Relaxed structures from a DFT study of Al(N(CH3)2)3F adsorbed on Al-terminated RuAl(100)

They can include metastable forms and reference structures, such as a clean host or a free molecule. Learned potentials proposed many of the starting structures, and made any amorphous part.

A slab (Al73C6FH18N3Ru54), relaxed in rev-vdW-DF2 with the first 72 atoms held:
155
Lattice="12.6974 0 0 0 12.6974 0 0 0 27.5" pbc="T T F"
Al 0 0 6
Al 4.233 0 6
Al 8.465 0 6
Al 2.116 2.116 6
Al 6.349 2.116 6
Al 10.581 2.116 6
Al 0 4.233 6
Al 4.233 4.233 6
Al 8.465 4.233 6
Al 2.116 6.349 6
Al 6.349 6.349 6
Al 10.581 6.349 6
Al 0 8.465 6
Al 4.233 8.465 6
Al 8.465 8.465 6
Al 2.116 10.581 6
Al 6.349 10.581 6
Al 10.581 10.581 6
Ru 2.116 0 7.496
Ru 6.349 0 7.496
Ru 10.581 0 7.496
Ru 0 2.116 7.496
Ru 4.233 2.116 7.496
Ru 8.465 2.116 7.496
Ru 2.116 4.233 7.496
Ru 6.349 4.233 7.496
Ru 10.581 4.233 7.496
Ru 0 6.349 7.496
Ru 4.233 6.349 7.496
Ru 8.465 6.349 7.496
Ru 2.116 8.465 7.496
Ru 6.349 8.465 7.496
Ru 10.581 8.465 7.496
Ru 0 10.581 7.496
Ru 4.233 10.581 7.496
Ru 8.465 10.581 7.496
Al 0 0 8.993
Al 4.233 0 8.993
Al 8.465 0 8.993
Al 2.116 2.116 8.993
Al 6.349 2.116 8.993
Al 10.581 2.116 8.993
Al 0 4.233 8.993
Al 4.233 4.233 8.993
Al 8.465 4.233 8.993
Al 2.116 6.349 8.993
Al 6.349 6.349 8.993
Al 10.581 6.349 8.993
Al 0 8.465 8.993
Al 4.233 8.465 8.993
Al 8.465 8.465 8.993
Al 2.116 10.581 8.993
Al 6.349 10.581 8.993
Al 10.581 10.581 8.993
Ru 2.116 0 10.489
Ru 6.349 0 10.489
Ru 10.581 0 10.489
Ru 0 2.116 10.489
Ru 4.233 2.116 10.489
Ru 8.465 2.116 10.489
Ru 2.116 4.233 10.489
Ru 6.349 4.233 10.489
Ru 10.581 4.233 10.489
Ru 0 6.349 10.489
Ru 4.233 6.349 10.489
Ru 8.465 6.349 10.489
Ru 2.116 8.465 10.489
Ru 6.349 8.465 10.489
Ru 10.581 8.465 10.489
Ru 0 10.581 10.489
Ru 4.233 10.581 10.489
Ru 8.465 10.581 10.489
Al 2.115 6.347 11.949
Al 6.349 6.349 11.944
Al 10.583 6.347 11.949
Al 0 8.464 11.949
Al 0 -0.001 11.971
Al 2.115 2.108 11.955
Al 6.349 2.105 11.953
Al 10.582 2.108 11.955
Al 0 4.235 11.95
Al 4.229 4.227 11.95
Al 8.468 4.227 11.95
Al 4.23 8.476 11.954
Al 8.468 8.476 11.954
Al 2.122 10.592 11.96
Al 6.349 10.587 11.968
Al 10.576 10.591 11.96
Al 4.238 12.694 11.98
Al 8.46 12.694 11.98
Ru 0 2.119 13.512
Ru 4.224 2.098 13.519
Ru 8.474 2.098 13.519
Ru 2.113 4.234 13.522
Ru 6.349 4.246 13.507
Ru 10.584 4.234 13.522
Ru 0 6.348 13.534
Ru 4.23 6.347 13.525
Ru 8.467 6.347 13.525
Ru 2.111 8.461 13.512
Ru 6.349 8.457 13.501
Ru 10.586 8.461 13.512
Ru 0 10.581 13.522
Ru 2.15 0.002 13.584
Ru 10.548 0.002 13.584
Ru 4.239 10.607 13.556
Ru 8.459 10.607 13.556
Ru 6.349 12.678 13.564
Al 6.349 2.125 14.709
Al 4.233 8.477 14.748
Al 8.465 8.477 14.748
Al 0 0.005 14.767
Al 2.113 2.127 14.775
Al 10.585 2.127 14.775
Al 0 4.228 14.777
Al 4.234 4.216 14.754
Al 8.463 4.216 14.754
Al 2.117 6.35 14.773
Al 6.349 6.36 14.77
Al 10.58 6.35 14.773
Al 0 8.468 14.776
Al 6.349 10.526 14.832
Al 2.121 10.567 14.765
Al 10.577 10.567 14.765
Al 4.299 0.019 14.989
Al 8.399 0.019 14.99
F 6.346 10.493 16.752
N 4.582 0.049 17.059
N 8.116 0.045 17.057
H 5.073 2.124 17.238
H 7.643 2.124 17.237
H 3.736 10.804 17.333
H 8.947 10.793 17.331
H 9.364 1.74 17.433
H 3.346 1.759 17.414
H 10.119 12.138 17.466
H 2.575 12.156 17.469
Al 6.348 12.063 17.554
C 4.362 1.391 17.651
C 8.341 1.383 17.657
C 3.602 11.828 17.711
C 9.089 11.817 17.708
H 8.226 1.349 18.755
H 4.464 1.36 18.75
H 3.734 11.822 18.806
H 8.959 11.812 18.803
H 6.401 9.618 19.048
N 6.353 11.714 19.333
C 6.392 10.362 19.858
H 6.317 1.02 20.02
C 6.342 12.686 20.404
H 5.512 10.143 20.502
H 7.294 10.186 20.483
H 5.46 12.565 21.071
H 7.24 12.602 21.056

A slab (Al73C6FH18N3Ru54), relaxed in rev-vdW-DF2 with the first 72 atoms held:
155
Lattice="12.6974 0 0 0 12.6974 0 0 0 27.5" pbc="T T F"
Al 0 0 6
Al 4.233 0 6
Al 8.465 0 6
Al 2.116 2.116 6
Al 6.349 2.116 6
Al 10.581 2.116 6
Al 0 4.233 6
Al 4.233 4.233 6
Al 8.465 4.233 6
Al 2.116 6.349 6
Al 6.349 6.349 6
Al 10.581 6.349 6
Al 0 8.465 6
Al 4.233 8.465 6
Al 8.465 8.465 6
Al 2.116 10.581 6
Al 6.349 10.581 6
Al 10.581 10.581 6
Ru 2.116 0 7.496
Ru 6.349 0 7.496
Ru 10.581 0 7.496
Ru 0 2.116 7.496
Ru 4.233 2.116 7.496
Ru 8.465 2.116 7.496
Ru 2.116 4.233 7.496
Ru 6.349 4.233 7.496
Ru 10.581 4.233 7.496
Ru 0 6.349 7.496
Ru 4.233 6.349 7.496
Ru 8.465 6.349 7.496
Ru 2.116 8.465 7.496
Ru 6.349 8.465 7.496
Ru 10.581 8.465 7.496
Ru 0 10.581 7.496
Ru 4.233 10.581 7.496
Ru 8.465 10.581 7.496
Al 0 0 8.993
Al 4.233 0 8.993
Al 8.465 0 8.993
Al 2.116 2.116 8.993
Al 6.349 2.116 8.993
Al 10.581 2.116 8.993
Al 0 4.233 8.993
Al 4.233 4.233 8.993
Al 8.465 4.233 8.993
Al 2.116 6.349 8.993
Al 6.349 6.349 8.993
Al 10.581 6.349 8.993
Al 0 8.465 8.993
Al 4.233 8.465 8.993
Al 8.465 8.465 8.993
Al 2.116 10.581 8.993
Al 6.349 10.581 8.993
Al 10.581 10.581 8.993
Ru 2.116 0 10.489
Ru 6.349 0 10.489
Ru 10.581 0 10.489
Ru 0 2.116 10.489
Ru 4.233 2.116 10.489
Ru 8.465 2.116 10.489
Ru 2.116 4.233 10.489
Ru 6.349 4.233 10.489
Ru 10.581 4.233 10.489
Ru 0 6.349 10.489
Ru 4.233 6.349 10.489
Ru 8.465 6.349 10.489
Ru 2.116 8.465 10.489
Ru 6.349 8.465 10.489
Ru 10.581 8.465 10.489
Ru 0 10.581 10.489
Ru 4.233 10.581 10.489
Ru 8.465 10.581 10.489
Al 0.004 0.001 11.946
Al 4.228 0.001 11.947
Al 2.116 2.113 11.949
Al 6.345 2.123 11.944
Al 10.585 2.123 11.944
Al 2.116 10.581 11.947
Al 8.465 12.696 11.938
Al 0.004 4.241 11.952
Al 4.228 4.241 11.952
Al 8.465 4.259 11.954
Al 2.116 6.349 11.969
Al 6.365 6.356 11.988
Al 10.565 6.356 11.988
Al 4.245 8.454 11.963
Al 8.465 8.454 11.987
Al 12.685 8.454 11.963
Al 6.345 10.562 11.951
Al 10.585 10.561 11.951
Ru 6.344 0.007 13.51
Ru 10.586 0.007 13.509
Ru 0.005 2.114 13.517
Ru 4.228 2.114 13.517
Ru 8.465 2.103 13.5
Ru 2.116 4.228 13.513
Ru 6.335 4.25 13.507
Ru 10.594 4.249 13.506
Ru 2.116 8.463 13.52
Ru 0.01 10.584 13.51
Ru 4.223 10.584 13.51
Ru 8.465 10.588 13.496
Ru 2.116 12.696 13.532
Ru 4.264 6.344 13.572
Ru 12.665 6.343 13.573
Ru 8.465 6.393 13.635
Ru 6.366 8.429 13.585
Ru 10.565 8.427 13.585
Al 6.35 2.133 14.746
Al 10.581 2.132 14.745
Al 8.464 4.22 14.682
Al 6.343 10.584 14.717
Al 10.587 10.584 14.716
Al 2.116 2.118 14.776
Al 0.003 4.22 14.773
Al 4.229 4.22 14.773
Al 2.116 6.343 14.764
Al 4.237 8.474 14.765
Al 12.693 8.473 14.766
Al 2.116 10.576 14.778
Al 4.235 12.696 14.77
Al 8.465 12.686 14.757
Al 12.695 12.696 14.77
Al 8.466 8.575 14.95
Al 6.389 6.303 15.017
Al 10.539 6.298 15.018
H 9.422 4.136 17.035
N 8.476 8.796 17.004
H 7.427 4.134 17.053
N 6.673 6.147 17.067
N 10.241 6.124 17.069
H 10.578 9.141 17.056
H 6.386 9.211 17.071
H 9.575 10.578 17.349
H 11.143 4.218 17.414
H 5.711 4.276 17.438
Al 8.462 6.923 17.441
H 11.649 7.705 17.424
H 5.311 7.773 17.394
H 7.44 10.612 17.365
C 9.665 9.492 17.547
C 10.176 4.728 17.575
C 6.696 4.755 17.59
C 7.314 9.529 17.558
H 12.24 6.081 17.785
H 4.668 6.171 17.77
C 11.355 6.738 17.847
C 5.572 6.802 17.831
H 7.224 9.383 18.649
H 9.755 9.351 18.639
H 6.936 4.745 18.667
H 9.937 4.713 18.653
H 5.841 6.939 18.892
H 11.082 6.869 18.907
F 8.46 6.854 19.143

A slab (Al73C6FH18N3Ru54), relaxed in rev-vdW-DF2 with the first 72 atoms held:
155
Lattice="12.6974 0 0 0 12.6974 0 0 0 27.5" pbc="T T F"
Al 0 0 6
Al 4.233 0 6
Al 8.465 0 6
Al 2.116 2.116 6
Al 6.349 2.116 6
Al 10.581 2.116 6
Al 0 4.233 6
Al 4.233 4.233 6
Al 8.465 4.233 6
Al 2.116 6.349 6
Al 6.349 6.349 6
Al 10.581 6.349 6
Al 0 8.465 6
Al 4.233 8.465 6
Al 8.465 8.465 6
Al 2.116 10.581 6
Al 6.349 10.581 6
Al 10.581 10.581 6
Ru 2.116 0 7.496
Ru 6.349 0 7.496
Ru 10.581 0 7.496
Ru 0 2.116 7.496
Ru 4.233 2.116 7.496
Ru 8.465 2.116 7.496
Ru 2.116 4.233 7.496
Ru 6.349 4.233 7.496
Ru 10.581 4.233 7.496
Ru 0 6.349 7.496
Ru 4.233 6.349 7.496
Ru 8.465 6.349 7.496
Ru 2.116 8.465 7.496
Ru 6.349 8.465 7.496
Ru 10.581 8.465 7.496
Ru 0 10.581 7.496
Ru 4.233 10.581 7.496
Ru 8.465 10.581 7.496
Al 0 0 8.993
Al 4.233 0 8.993
Al 8.465 0 8.993
Al 2.116 2.116 8.993
Al 6.349 2.116 8.993
Al 10.581 2.116 8.993
Al 0 4.233 8.993
Al 4.233 4.233 8.993
Al 8.465 4.233 8.993
Al 2.116 6.349 8.993
Al 6.349 6.349 8.993
Al 10.581 6.349 8.993
Al 0 8.465 8.993
Al 4.233 8.465 8.993
Al 8.465 8.465 8.993
Al 2.116 10.581 8.993
Al 6.349 10.581 8.993
Al 10.581 10.581 8.993
Ru 2.116 0 10.489
Ru 6.349 0 10.489
Ru 10.581 0 10.489
Ru 0 2.116 10.489
Ru 4.233 2.116 10.489
Ru 8.465 2.116 10.489
Ru 2.116 4.233 10.489
Ru 6.349 4.233 10.489
Ru 10.581 4.233 10.489
Ru 0 6.349 10.489
Ru 4.233 6.349 10.489
Ru 8.465 6.349 10.489
Ru 2.116 8.465 10.489
Ru 6.349 8.465 10.489
Ru 10.581 8.465 10.489
Ru 0 10.581 10.489
Ru 4.233 10.581 10.489
Ru 8.465 10.581 10.489
Al 2.116 2.116 11.948
Al 0.003 4.233 11.947
Al 4.229 4.235 11.949
Al 8.465 4.227 11.943
Al 6.344 6.353 11.947
Al 10.584 6.354 11.945
Al 8.47 0.001 11.978
Al 6.348 2.106 11.95
Al 10.582 2.096 11.955
Al 2.119 6.347 11.951
Al 0.005 8.473 11.954
Al 4.229 8.473 11.956
Al 8.464 8.482 11.95
Al 2.113 10.581 11.97
Al 6.356 10.584 11.975
Al 10.579 10.59 11.98
Al 4.24 12.687 11.961
Al 12.683 12.687 11.967
Ru 0.008 2.118 13.51
Ru 4.225 2.118 13.513
Ru 8.463 2.116 13.512
Ru 2.116 4.231 13.533
Ru 6.344 4.242 13.515
Ru 10.585 4.237 13.515
Ru 0.005 6.346 13.517
Ru 4.231 6.349 13.527
Ru 8.464 6.336 13.502
Ru 2.119 8.462 13.52
Ru 6.338 8.475 13.518
Ru 10.591 8.481 13.51
Ru 2.116 12.695 13.525
Ru 4.258 10.578 13.577
Ru 8.479 10.62 13.564
Ru 12.662 10.576 13.578
Ru 6.366 12.676 13.554
Ru 10.557 12.661 13.601
Al 6.343 2.12 14.728
Al 10.588 2.116 14.727
Al 10.58 6.363 14.745
Al 8.462 8.46 14.689
Al 4.245 0.008 14.769
Al 12.691 0.01 14.769
Al 2.116 2.113 14.778
Al 4.234 4.23 14.772
Al 8.463 4.222 14.759
Al 12.695 4.231 14.771
Al 2.116 6.351 14.777
Al 6.354 6.364 14.766
Al 0.003 8.452 14.771
Al 4.234 8.456 14.786
Al 2.109 10.577 14.77
Al 6.411 10.561 14.9
Al 8.446 0.08 14.956
Al 10.518 10.535 15.008
F 7.001 10.459 16.798
N 8.364 0.236 17.05
H 9.294 8.428 17.15
N 10.227 10.365 17.079
H 6.234 0.128 17.223
H 10.396 0.871 17.191
H 6.907 1.786 17.231
H 9.191 2.178 17.299
H 11.066 8.402 17.276
H 11.545 12.011 17.446
C 7.072 0.743 17.575
C 9.408 1.134 17.592
C 10.162 8.963 17.575
H 12.295 10.409 17.577
Al 8.48 11.1 17.576
C 11.376 10.983 17.794
H 7.073 0.748 18.68
H 9.444 1.096 18.696
H 10.064 8.945 18.674
H 11.224 10.989 18.887
H 6.505 9.487 18.955
N 8.128 10.792 19.323
C 7.097 9.883 19.791
H 9.648 12.049 20.098
H 7.527 9.017 20.341
C 8.888 11.326 20.433
H 6.397 10.387 20.491
H 9.419 10.534 21.008
H 8.235 11.854 21.16
